Relaxed point defects in Sc4MgRu6As6 (Im-3m)

Each is one defect in a periodic cell, named by the atoms that it adds and removes. Nearby atoms may have rearranged, and its site needn't be the most stable one. Unless it was free, the lattice is the bulk crystal's, which may come from another functional.

One interstitial He atom (As6HeMgRu6Sc4, net moment 1 μB), relaxed in r2SCAN with the lattice free:
18
Lattice="4.1398 4.1404 -4.1404 4.1404 4.1398 4.1404 4.141 -4.141 4.141" pbc="T T T"
As 2.747 0.143 -0.019
Ru 4.202 2.169 0.024
Ru 6.243 4.209 0.024
As 5.629 0.059 0.066
He 1.384 -1.253 1.377
As 4.212 4.199 1.482
Sc 6.313 -1.955 2.08
Ru 4.171 0.069 2.096
Ru 8.342 4.24 2.096
Sc 6.226 2.185 2.166
Sc 2.453 -2.322 2.446
As 8.269 0.143 2.741
As 4.128 1.524 4.122
Mg 4.203 -4.072 4.197
As 4.213 -1.358 4.206
Ru 6.243 0.1 4.196
Ru 8.312 2.168 4.196
Sc 6.227 -2.042 6.22
